Relaxed crystal structures

La8InAl7O24 (Pm-3m), relaxed in r2SCANh:
{"group": "Pm-3m", "cell": {"a": 7.646}, "sites": [["La", "8g", 0.2528, 0.2528, 0.2528], ["In", "1a", 0, 0, 0], ["Al", "1b", 0.5, 0.5, 0.5], ["Al", "3c", 0, 0.5, 0.5], ["Al", "3d", 0.5, 0, 0], ["O", "6e", 0.2667, 0, 0], ["O", "6f", 0.2517, 0.5, 0.5], ["O", "12h", 0.2527, 0.5, 0]]}

La7InAl7HfO24 (Cm), relaxed in r2SCANh:
{"group": "Cm", "cell": {"a": 10.811, "b": 10.786, "c": 7.662, "beta": 90.33}, "sites": [["La", "2a", 0, 0, 0], ["La", "2a", 0.0007, 0, 0.4889], ["La", "2a", 0.484, 0, 0.4864], ["La", "4b", 0.2422, 0.2467, 0.502], ["La", "4b", 0.2443, 0.2429, 0.0003], ["In", "2a", 0.7347, 0, 0.2411], ["Al", "2a", 0.24, 0, 0.7498], ["Al", "2a", 0.2457, 0, 0.2448], ["Al", "2a", 0.7484, 0, 0.7474], ["Al", "4b", 0.4899, 0.2445, 0.2424], ["Al", "4b", 0.4911, 0.2526, 0.7483], ["Hf", "2a", 0.501, 0, 0.8979], ["O", "2a", 0.236, 0, 0.5026], ["O", "2a", 0.2509, 0, 0.9973], ["O", "2a", 0.6924, 0, 0.9756], ["O", "2a", 0.78, 0, 0.5142], ["O", "4b", 0.0077, 0.2886, 0.9947], ["O", "4b", 0.1133, 0.3601, 0.3034], ["O", "4b", 0.1126, 0.3769, 0.7167], ["O", "4b", 0.1148, 0.1231, 0.239], ["O", "4b", 0.1175, 0.126, 0.7557], ["O", "4b", 0.359, 0.1301, 0.2652], ["O", "4b", 0.3661, 0.3723, 0.7919], ["O", "4b", 0.3683, 0.1218, 0.7499], ["O", "4b", 0.3753, 0.368, 0.1996], ["O", "4b", 0.4714, 0.2728, 0.5043]]}

La7InAl7VO24 (P1), relaxed in r2SCANh:
{"group": "P1", "cell": {"a": 7.686, "b": 7.639, "c": 7.633, "alpha": 90.17, "beta": 89.73, "gamma": 89.79}, "sites": [["V", "1a", 0.3656, 0.273, 0.2737], ["La", "1a", 0.7512, 0.7492, 0.7471], ["La", "1a", 0.7748, 0.2553, 0.2528], ["La", "1a", 0.2482, 0.7429, 0.7451], ["La", "1a", 0.7553, 0.7479, 0.2509], ["La", "1a", 0.25, 0.2502, 0.7524], ["La", "1a", 0.25, 0.7493, 0.2527], ["La", "1a", 0.7559, 0.2516, 0.7462], ["In", "1a", 0.006, 0.003, 0.0042], ["Al", "1a", 0.5046, 0.5016, 0.5024], ["Al", "1a", 0.009, 0.4919, 0.4928], ["Al", "1a", 0.4977, -0.0017, 0.503], ["Al", "1a", 0.4983, 0.5026, -0.0015], ["Al", "1a", 0.4969, 0.003, 0.0037], ["Al", "1a", 0.0077, 0.5003, 0.0003], ["Al", "1a", 0.0076, 0.0001, 0.5007], ["O", "1a", 0.268, -0.0392, -0.0391], ["O", "1a", 0.7306, 0.0343, 0.0354], ["O", "1a", 0.0217, 0.268, -0.0092], ["O", "1a", -0.0378, 0.7331, -0.0126], ["O", "1a", 0.0191, -0.0241, 0.2687], ["O", "1a", -0.0383, -0.0026, 0.734], ["O", "1a", 0.258, 0.4539, 0.4535], ["O", "1a", 0.7482, 0.5186, 0.5198], ["O", "1a", 0.5189, 0.2499, 0.4862], ["O", "1a", 0.4754, 0.7458, 0.4943], ["O", "1a", 0.5193, 0.4854, 0.2503], ["O", "1a", 0.4753, 0.4937, 0.7465], ["O", "1a", 0.2527, 0.5414, 0.0151], ["O", "1a", 0.7418, 0.4687, -0.0254], ["O", "1a", 0.4518, 0.2553, 0.022], ["O", "1a", 0.5337, 0.7499, 0.0103], ["O", "1a", -0.0283, 0.2477, 0.5014], ["O", "1a", 0.0302, 0.7394, 0.5061], ["O", "1a", -0.0277, 0.5109, 0.2487], ["O", "1a", 0.0311, 0.4938, 0.7407], ["O", "1a", 0.4514, 0.0215, 0.2558], ["O", "1a", 0.5336, 0.0099, 0.7505], ["O", "1a", 0.2522, 0.0147, 0.5412], ["O", "1a", 0.7412, -0.0263, 0.4702]]}

La7InAl7AsO24 (P1), relaxed in r2SCANh:
{"group": "P1", "cell": {"a": 7.699, "b": 7.64, "c": 7.697, "alpha": 90.5, "beta": 90.67, "gamma": 90.43}, "sites": [["As", "1a", 0.339, 0.2498, 0.2964], ["La", "1a", 0.7625, 0.7441, 0.7561], ["La", "1a", 0.7729, 0.2536, 0.2521], ["La", "1a", 0.2501, 0.7463, 0.7564], ["La", "1a", 0.7581, 0.7484, 0.2511], ["La", "1a", 0.2395, 0.2573, 0.7533], ["La", "1a", 0.2452, 0.7386, 0.2573], ["La", "1a", 0.7546, 0.2529, 0.743], ["In", "1a", 0.0108, 0.0081, 0.0101], ["Al", "1a", 0.4985, 0.5109, 0.5068], ["Al", "1a", 0.0034, 0.4974, 0.4991], ["Al", "1a", 0.5006, -0.0135, 0.5082], ["Al", "1a", 0.4967, 0.4966, -0.0072], ["Al", "1a", 0.5018, 0.006, -0.0101], ["Al", "1a", 0.0053, 0.4996, 0.004], ["Al", "1a", 0.0054, 0.0011, 0.5023], ["O", "1a", 0.2703, 0.0119, -0.048], ["O", "1a", 0.7335, -0.0188, 0.0321], ["O", "1a", -0.038, 0.2696, 0.0043], ["O", "1a", 0.0173, 0.7357, -0.021], ["O", "1a", 0.011, -0.04, 0.2715], ["O", "1a", -0.026, 0.019, 0.7368], ["O", "1a", 0.2514, 0.5257, 0.5052], ["O", "1a", 0.7389, 0.4802, 0.4952], ["O", "1a", 0.4566, 0.2515, 0.5103], ["O", "1a", 0.5139, 0.7479, 0.4543], ["O", "1a", 0.4846, 0.4388, 0.2509], ["O", "1a", 0.5033, 0.5316, 0.7453], ["O", "1a", 0.2511, 0.4872, -0.016], ["O", "1a", 0.7409, 0.5261, 0.0073], ["O", "1a", 0.5208, 0.2529, -0.0459], ["O", "1a", 0.476, 0.7474, 0.0414], ["O", "1a", 0.0039, 0.2509, 0.4917], ["O", "1a", -0.022, 0.7456, 0.5269], ["O", "1a", -0.006, 0.525, 0.2532], ["O", "1a", -0.0062, 0.4824, 0.7468], ["O", "1a", 0.4701, 0.0597, 0.2483], ["O", "1a", 0.5325, -0.0339, 0.7446], ["O", "1a", 0.2553, -0.0271, 0.5242], ["O", "1a", 0.7372, 0.0219, 0.4741]]}

La8InAl7O24 (R-3), no spin, relaxed in r2SCANh:
{"group": "R-3", "cell": {"a": 10.861, "c": 13.214}, "sites": [["La", "6c", 0, 0, 0.2508], ["La", "18f", 0.0081, 0.503, 0.2501], ["In", "3a", 0, 0, 0], ["Al", "3b", 0, 0, 0.5], ["Al", "9d", 0.5, 0, 0.5], ["Al", "9e", 0.5, 0, 0], ["O", "18f", 0.0057, 0.7307, 0.7418], ["O", "18f", 0.0078, 0.7768, 0.2444], ["O", "18f", 0.0552, 0.8773, 0.9108], ["O", "18f", 0.0715, 0.166, 0.4173]]}

La7LuInAl7O24 (P1), relaxed in r2SCAN:
{"group": "P1", "cell": {"a": 7.645, "b": 7.652, "c": 7.675, "alpha": 89.83, "beta": 90.03, "gamma": 89.94}, "sites": [["Lu", "1a", 0.2687, 0.2533, 0.2786], ["La", "1a", 0.7432, 0.7446, 0.7459], ["La", "1a", 0.7557, 0.2568, 0.2593], ["La", "1a", 0.2483, 0.7456, 0.7388], ["La", "1a", 0.7331, 0.7482, 0.2528], ["La", "1a", 0.2608, 0.2523, 0.751], ["La", "1a", 0.2483, 0.7451, 0.2436], ["La", "1a", 0.756, 0.2547, 0.7524], ["In", "1a", 0.0022, 0.0024, 0.0034], ["Al", "1a", 0.4997, 0.4989, 0.4994], ["Al", "1a", 0.0034, 0.4986, 0.497], ["Al", "1a", 0.5001, 0.0019, 0.4998], ["Al", "1a", 0.4957, 0.4978, 0.0034], ["Al", "1a", 0.4963, 0.0035, 0.0045], ["Al", "1a", 0.0041, 0.4986, 0.0021], ["Al", "1a", 0.0037, 0.0031, 0.498], ["O", "1a", 0.2666, -0.0412, -0.0365], ["O", "1a", 0.7318, 0.0373, 0.0334], ["O", "1a", 0.0228, 0.2679, -0.0515], ["O", "1a", -0.0337, 0.7327, 0.0449], ["O", "1a", 0.0489, 0.0553, 0.2667], ["O", "1a", -0.0287, -0.0401, 0.7324], ["O", "1a", 0.2525, 0.4792, 0.5016], ["O", "1a", 0.7501, 0.5119, 0.4904], ["O", "1a", 0.5062, 0.2513, 0.4723], ["O", "1a", 0.4897, 0.7491, 0.5198], ["O", "1a", 0.4903, 0.5186, 0.2518], ["O", "1a", 0.506, 0.4772, 0.7496], ["O", "1a", 0.251, 0.5382, -0.0112], ["O", "1a", 0.7458, 0.4659, 0.0074], ["O", "1a", 0.4479, 0.2522, 0.0342], ["O", "1a", 0.535, 0.748, -0.0138], ["O", "1a", -0.0155, 0.253, 0.5384], ["O", "1a", 0.0168, 0.7488, 0.4578], ["O", "1a", 0.0234, 0.4508, 0.2501], ["O", "1a", -0.0061, 0.5414, 0.7449], ["O", "1a", 0.4645, -0.0177, 0.2536], ["O", "1a", 0.5309, 0.0259, 0.7487], ["O", "1a", 0.254, 0.0191, 0.53], ["O", "1a", 0.7499, -0.0105, 0.4654]]}

La7MgInAl7O24 (P1), relaxed in r2SCAN:
{"group": "P1", "cell": {"a": 7.666, "b": 7.679, "c": 7.638, "alpha": 89.89, "beta": 90.1, "gamma": 90.24}, "sites": [["Mg", "1a", 0.3034, 0.1888, 0.263], ["La", "1a", 0.7473, 0.741, 0.7472], ["La", "1a", 0.747, 0.2612, 0.2549], ["La", "1a", 0.2536, 0.7426, 0.7435], ["La", "1a", 0.7365, 0.7485, 0.2536], ["La", "1a", 0.2585, 0.2485, 0.7458], ["La", "1a", 0.2457, 0.735, 0.2508], ["La", "1a", 0.7569, 0.2555, 0.7473], ["In", "1a", 0.0053, 0.0065, 0.0069], ["Al", "1a", 0.4937, 0.4948, 0.4962], ["Al", "1a", 0.0032, 0.4979, 0.4961], ["Al", "1a", 0.5024, -0.0018, 0.5016], ["Al", "1a", 0.492, 0.4939, 0.0047], ["Al", "1a", 0.4998, -0.0001, 0.001], ["Al", "1a", 0.0026, 0.5, 0.0023], ["Al", "1a", 0.0065, 0.006, 0.4967], ["O", "1a", 0.2686, -0.028, -0.0438], ["O", "1a", 0.7341, 0.0264, 0.0414], ["O", "1a", 0.0123, 0.2705, -0.0512], ["O", "1a", -0.0275, 0.7364, 0.0373], ["O", "1a", 0.0687, 0.054, 0.268], ["O", "1a", -0.035, -0.0323, 0.7332], ["O", "1a", 0.249, 0.5076, 0.498], ["O", "1a", 0.7459, 0.4967, 0.5061], ["O", "1a", 0.487, 0.2478, 0.4633], ["O", "1a", 0.505, 0.7488, 0.5261], ["O", "1a", 0.5071, 0.529, 0.2513], ["O", "1a", 0.4921, 0.4691, 0.7491], ["O", "1a", 0.2488, 0.5316, -0.0015], ["O", "1a", 0.7425, 0.4752, -0.0072], ["O", "1a", 0.4606, 0.249, 0.0414], ["O", "1a", 0.525, 0.7474, -0.024], ["O", "1a", -0.0038, 0.255, 0.5374], ["O", "1a", -0.0009, 0.7523, 0.4621], ["O", "1a", -0.0119, 0.476, 0.2508], ["O", "1a", 0.0003, 0.5386, 0.7452], ["O", "1a", 0.4636, -0.0309, 0.2538], ["O", "1a", 0.5372, 0.0289, 0.748], ["O", "1a", 0.2558, -0.0025, 0.5409], ["O", "1a", 0.7514, 0.0049, 0.4592]]}

La7InAl7TiO24 (P1), relaxed in r2SCANh:
{"group": "P1", "cell": {"a": 7.679, "b": 7.643, "c": 7.615, "alpha": 89.98, "beta": 90.14, "gamma": 90.6}, "sites": [["Ti", "1a", 0.3672, 0.2112, 0.2493], ["La", "1a", 0.7545, 0.74, 0.7448], ["La", "1a", 0.7697, 0.2654, 0.2525], ["La", "1a", 0.2493, 0.735, 0.7496], ["La", "1a", 0.7527, 0.7523, 0.2543], ["La", "1a", 0.2503, 0.2528, 0.7389], ["La", "1a", 0.2491, 0.7357, 0.2566], ["La", "1a", 0.7483, 0.253, 0.7459], ["In", "1a", 0.0114, 0.0091, 0.0066], ["Al", "1a", 0.497, 0.4978, 0.4985], ["Al", "1a", 0.0041, 0.4983, 0.4975], ["Al", "1a", 0.5029, -0.0051, 0.5064], ["Al", "1a", 0.4963, 0.4978, 0.0011], ["Al", "1a", 0.5039, -0.0056, -0.0062], ["Al", "1a", 0.007, 0.4999, 0.0028], ["Al", "1a", 0.0088, 0.007, 0.497], ["O", "1a", 0.2765, 0.0441, 0.0623], ["O", "1a", 0.737, -0.0287, -0.0419], ["O", "1a", -0.042, 0.2701, -0.0182], ["O", "1a", 0.0351, 0.7384, 0.007], ["O", "1a", -0.0562, 0.0022, 0.2687], ["O", "1a", 0.0565, -0.0067, 0.7342], ["O", "1a", 0.2503, 0.5018, 0.5268], ["O", "1a", 0.745, 0.5054, 0.4772], ["O", "1a", 0.4989, 0.2483, 0.494], ["O", "1a", 0.4956, 0.748, 0.4918], ["O", "1a", 0.4622, 0.4747, 0.2512], ["O", "1a", 0.5221, 0.4972, 0.7484], ["O", "1a", 0.2515, 0.477, -0.0326], ["O", "1a", 0.7424, 0.5322, 0.0247], ["O", "1a", 0.5253, 0.2495, 0.0098], ["O", "1a", 0.4691, 0.7487, 0.0102], ["O", "1a", -0.0134, 0.2536, 0.5186], ["O", "1a", 0.0078, 0.7521, 0.4933], ["O", "1a", 0.0124, 0.5003, 0.2517], ["O", "1a", -0.0234, 0.5147, 0.7472], ["O", "1a", 0.542, 0.0114, 0.2549], ["O", "1a", 0.4551, -0.0009, 0.7496], ["O", "1a", 0.2581, 0.0208, 0.4416], ["O", "1a", 0.7456, -0.0048, 0.5482]]}

La7InAl7ZrO24 (Cm), relaxed in r2SCANh:
{"group": "Cm", "cell": {"a": 10.82, "b": 10.786, "c": 7.662, "beta": 90.3}, "sites": [["La", "2a", 0, 0, 0], ["La", "2a", 0.0014, 0, 0.4903], ["La", "2a", 0.4838, 0, 0.4864], ["La", "4b", 0.2422, 0.2466, 0.5013], ["La", "4b", 0.2444, 0.243, 0.9998], ["In", "2a", 0.7358, 0, 0.2421], ["Al", "2a", 0.2403, 0, 0.7496], ["Al", "2a", 0.2454, 0, 0.2448], ["Al", "2a", 0.7487, 0, 0.7471], ["Al", "4b", 0.4904, 0.245, 0.2428], ["Al", "4b", 0.4913, 0.2526, 0.748], ["Zr", "2a", 0.5019, 0, 0.902], ["O", "2a", 0.2392, 0, 0.5022], ["O", "2a", 0.2458, 0, 0.9971], ["O", "2a", 0.695, 0, 0.9763], ["O", "2a", 0.7809, 0, 0.5143], ["O", "4b", 0.0103, 0.2848, 0.9949], ["O", "4b", 0.113, 0.361, 0.3034], ["O", "4b", 0.1127, 0.3773, 0.7157], ["O", "4b", 0.1152, 0.1232, 0.243], ["O", "4b", 0.1176, 0.1259, 0.7517], ["O", "4b", 0.36, 0.1293, 0.261], ["O", "4b", 0.3665, 0.3723, 0.7915], ["O", "4b", 0.368, 0.1224, 0.7519], ["O", "4b", 0.3755, 0.3678, 0.1999], ["O", "4b", 0.4702, 0.2714, 0.5039]]}

La7BiInAl7O24 (P1), relaxed in r2SCANh:
{"group": "P1", "cell": {"a": 7.661, "b": 7.67, "c": 7.661, "alpha": 90.2, "beta": 89.83, "gamma": 89.67}, "sites": [["Bi", "1a", 0.2769, 0.228, 0.2321], ["La", "1a", 0.7435, 0.7446, 0.7442], ["La", "1a", 0.7552, 0.2535, 0.2525], ["La", "1a", 0.2483, 0.7458, 0.7458], ["La", "1a", 0.7456, 0.7415, 0.2561], ["La", "1a", 0.2533, 0.2585, 0.738], ["La", "1a", 0.251, 0.7358, 0.2608], ["La", "1a", 0.7492, 0.2576, 0.7389], ["In", "1a", -0.0007, -0.0002, 0.0003], ["Al", "1a", 0.4985, 0.4981, 0.4989], ["Al", "1a", 0.0016, 0.4977, 0.4983], ["Al", "1a", 0.5001, 0.0002, 0.5013], ["Al", "1a", 0.4997, 0.5016, 0.0004], ["Al", "1a", 0.5026, -0.0033, -0.0028], ["Al", "1a", 0.0027, 0.5001, 0.0021], ["Al", "1a", 0.0004, 0.0012, 0.4991], ["O", "1a", 0.2684, -0.0237, 0.0491], ["O", "1a", 0.733, 0.0371, -0.037], ["O", "1a", 0.0417, 0.2666, 0.0352], ["O", "1a", -0.0325, 0.7336, -0.0321], ["O", "1a", -0.0411, -0.0298, 0.2672], ["O", "1a", 0.0401, 0.0278, 0.7336], ["O", "1a", 0.2511, 0.497, 0.5162], ["O", "1a", 0.7481, 0.511, 0.491], ["O", "1a", 0.5116, 0.2511, 0.516], ["O", "1a", 0.4906, 0.7494, 0.4873], ["O", "1a", 0.4905, 0.4892, 0.2509], ["O", "1a", 0.5122, 0.5106, 0.7502], ["O", "1a", 0.2529, 0.5377, -0.0131], ["O", "1a", 0.7485, 0.4655, 0.0115], ["O", "1a", 0.4615, 0.2527, -0.0077], ["O", "1a", 0.5331, 0.7496, 0.0122], ["O", "1a", -0.0176, 0.2519, 0.478], ["O", "1a", 0.0107, 0.748, 0.5292], ["O", "1a", 0.0035, 0.5347, 0.2529], ["O", "1a", -0.0095, 0.4697, 0.7492], ["O", "1a", 0.5345, 0.0204, 0.2525], ["O", "1a", 0.4617, -0.0141, 0.7499], ["O", "1a", 0.2526, 0.0087, 0.4621], ["O", "1a", 0.7463, -0.0117, 0.5373]]}

La7InAl7SbO24 (P1), relaxed in r2SCANh:
{"group": "P1", "cell": {"a": 7.672, "b": 7.657, "c": 7.695, "alpha": 90.02, "beta": 89.85, "gamma": 90.24}, "sites": [["Sb", "1a", 0.3103, 0.2542, 0.2168], ["La", "1a", 0.7538, 0.7451, 0.7392], ["La", "1a", 0.7685, 0.2553, 0.258], ["La", "1a", 0.2485, 0.7445, 0.7416], ["La", "1a", 0.7592, 0.7483, 0.2594], ["La", "1a", 0.2393, 0.2537, 0.7313], ["La", "1a", 0.2519, 0.7451, 0.2541], ["La", "1a", 0.7504, 0.252, 0.747], ["In", "1a", 0.0041, 0.0021, 0.0035], ["Al", "1a", 0.4978, 0.4975, 0.5038], ["Al", "1a", 0.0038, 0.4977, 0.4976], ["Al", "1a", 0.4986, 0.0023, 0.5043], ["Al", "1a", 0.5023, 0.5082, -0.0056], ["Al", "1a", 0.5036, -0.0107, -0.0057], ["Al", "1a", 0.0027, 0.5005, 0.0009], ["Al", "1a", 0.0033, 0.0013, 0.4997], ["O", "1a", 0.27, -0.0467, -0.0156], ["O", "1a", 0.7318, 0.0443, 0.0207], ["O", "1a", 0.036, 0.2684, 0.0122], ["O", "1a", -0.0391, 0.7333, -0.0256], ["O", "1a", 0.0103, -0.039, 0.2685], ["O", "1a", -0.0231, 0.0213, 0.7349], ["O", "1a", 0.2513, 0.4988, 0.5082], ["O", "1a", 0.7452, 0.5098, 0.4984], ["O", "1a", 0.5087, 0.251, 0.5314], ["O", "1a", 0.4911, 0.7484, 0.4694], ["O", "1a", 0.4929, 0.4576, 0.2508], ["O", "1a", 0.5008, 0.5249, 0.7513], ["O", "1a", 0.2546, 0.5417, 0.0033], ["O", "1a", 0.7429, 0.4609, -0.0007], ["O", "1a", 0.4466, 0.2532, -0.014], ["O", "1a", 0.5384, 0.7476, 0.0346], ["O", "1a", -0.0181, 0.2516, 0.4899], ["O", "1a", 0.0051, 0.7459, 0.5264], ["O", "1a", -0.0085, 0.5278, 0.2523], ["O", "1a", 0.0003, 0.4795, 0.7475], ["O", "1a", 0.4753, 0.0417, 0.2525], ["O", "1a", 0.5239, -0.0255, 0.7508], ["O", "1a", 0.2523, 0.0004, 0.5297], ["O", "1a", 0.7439, -0.0102, 0.4792]]}

La7ScInAl7O24 (P1), relaxed in r2SCANh:
{"group": "P1", "cell": {"a": 7.653, "b": 7.621, "c": 7.618, "alpha": 90.07, "beta": 90.24, "gamma": 89.89}, "sites": [["Sc", "1a", 0.2977, 0.2546, 0.2523], ["La", "1a", 0.7473, 0.7459, 0.7479], ["La", "1a", 0.7534, 0.2523, 0.2464], ["La", "1a", 0.2528, 0.7495, 0.7613], ["La", "1a", 0.7431, 0.7456, 0.2553], ["La", "1a", 0.2589, 0.2558, 0.7405], ["La", "1a", 0.2437, 0.7457, 0.2606], ["La", "1a", 0.7508, 0.2549, 0.7316], ["In", "1a", 0.0064, 0.0091, 0.0052], ["Al", "1a", 0.4977, 0.4992, 0.4967], ["Al", "1a", 0.0031, 0.4963, 0.4959], ["Al", "1a", 0.4986, 0.0024, 0.4959], ["Al", "1a", 0.4996, 0.4983, 0.0011], ["Al", "1a", 0.5008, 0.0019, 0.0009], ["Al", "1a", 0.0086, 0.4979, 0.0083], ["Al", "1a", 0.0028, 0.007, 0.4965], ["O", "1a", 0.2702, -0.0501, 0.0214], ["O", "1a", 0.7359, 0.0467, -0.028], ["O", "1a", 0.0714, 0.2686, 0.0708], ["O", "1a", -0.0336, 0.7349, -0.0322], ["O", "1a", -0.0361, -0.0393, 0.2679], ["O", "1a", 0.033, 0.0342, 0.7334], ["O", "1a", 0.2502, 0.4571, 0.4748], ["O", "1a", 0.747, 0.5271, 0.5056], ["O", "1a", 0.5248, 0.2518, 0.4998], ["O", "1a", 0.4687, 0.7493, 0.4922], ["O", "1a", 0.4988, 0.4852, 0.2493], ["O", "1a", 0.494, 0.5008, 0.7479], ["O", "1a", 0.2554, 0.545, 0.0027], ["O", "1a", 0.7524, 0.4541, -0.0038], ["O", "1a", 0.4505, 0.2515, 0.0112], ["O", "1a", 0.5451, 0.7464, 0.002], ["O", "1a", -0.0387, 0.2531, 0.4779], ["O", "1a", 0.035, 0.7472, 0.5328], ["O", "1a", -0.0129, 0.5414, 0.254], ["O", "1a", 0.0101, 0.4633, 0.7517], ["O", "1a", 0.5244, 0.0133, 0.2498], ["O", "1a", 0.4711, -0.0011, 0.745], ["O", "1a", 0.2512, 0.0479, 0.4501], ["O", "1a", 0.7461, -0.0258, 0.5278]]}

La7ScInAl7O24 (Cm), no spin, relaxed in r2SCANh:
{"group": "Cm", "cell": {"a": 10.798, "b": 10.745, "c": 7.689, "beta": 90.35}, "sites": [["La", "2a", 0, 0, 0], ["La", "2a", 0.0031, 0, 0.4961], ["La", "2a", 0.4835, 0, 0.4818], ["La", "4b", 0.2422, 0.2467, 0.5026], ["La", "4b", 0.2463, 0.2417, 0.0011], ["In", "2a", 0.7385, 0, 0.2441], ["Al", "2a", 0.2444, 0, 0.7532], ["Al", "2a", 0.2447, 0, 0.2463], ["Al", "2a", 0.7474, 0, 0.748], ["Al", "4b", 0.4921, 0.2461, 0.2433], ["Al", "4b", 0.4926, 0.2501, 0.751], ["Sc", "2a", 0.5106, 0, 0.905], ["O", "2a", 0.249, 0, 0.5046], ["O", "2a", 0.2314, 0, 0.9997], ["O", "2a", 0.6929, 0, 0.9791], ["O", "2a", 0.7825, 0, 0.5157], ["O", "4b", 0.0176, 0.2767, 0.997], ["O", "4b", 0.1127, 0.3628, 0.3036], ["O", "4b", 0.1114, 0.3802, 0.7148], ["O", "4b", 0.1165, 0.1235, 0.2564], ["O", "4b", 0.1201, 0.127, 0.7436], ["O", "4b", 0.3625, 0.1276, 0.2518], ["O", "4b", 0.3664, 0.3719, 0.7927], ["O", "4b", 0.3729, 0.1191, 0.7648], ["O", "4b", 0.3765, 0.3678, 0.2008], ["O", "4b", 0.467, 0.2667, 0.506]]}
